Relaxed structures: Cu3Sn with Fe on 6 of 30 Cu sites and Bi on 2 of 10 Sn sites

The cell and atoms relaxed within their starting symmetry. The learned potential PET-MAD chose the sites of any additives.

The crystal (Bi2Cu24Fe6Sn8), relaxed in r2SCAN:
{"group": "Amm2", "cell": {"a": 4.295, "b": 5.433, "c": 49.582}, "sites": [["Bi", "2a", 0, 0, 0.464], ["Bi", "2b", 0.5, 0, 0.9351], ["Cu", "2a", 0, 0, 0.6712], ["Cu", "2a", 0, 0, 0.7685], ["Cu", "2a", 0, 0, 0.865], ["Cu", "2a", 0, 0, 0.9802], ["Cu", "2b", 0.5, 0, 0.0345], ["Cu", "2b", 0.5, 0, 0.2297], ["Cu", "2b", 0.5, 0, 0.3262], ["Cu", "2b", 0.5, 0, 0.4197], ["Cu", "4d", 0, 0.2458, 0.215], ["Cu", "4d", 0, 0.2462, 0.3124], ["Cu", "4d", 0, 0.2483, 0.4086], ["Cu", "4d", 0, 0.2489, 0.0215], ["Cu", "4e", 0.5, 0.2387, 0.991], ["Cu", "4e", 0.5, 0.2387, 0.8788], ["Cu", "4e", 0.5, 0.2482, 0.7821], ["Cu", "4e", 0.5, 0.2486, 0.1854], ["Fe", "2a", 0, 0, 0.5769], ["Fe", "2b", 0.5, 0, 0.1282], ["Fe", "4d", 0, 0.2471, 0.6183], ["Fe", "4e", 0.5, 0.2493, 0.0872], ["Sn", "2a", 0, 0, 0.0692], ["Sn", "2a", 0, 0, 0.1664], ["Sn", "2a", 0, 0, 0.2641], ["Sn", "2a", 0, 0, 0.3613], ["Sn", "2b", 0.5, 0, 0.5389], ["Sn", "2b", 0.5, 0, 0.6373], ["Sn", "2b", 0.5, 0, 0.7333], ["Sn", "2b", 0.5, 0, 0.83]]}
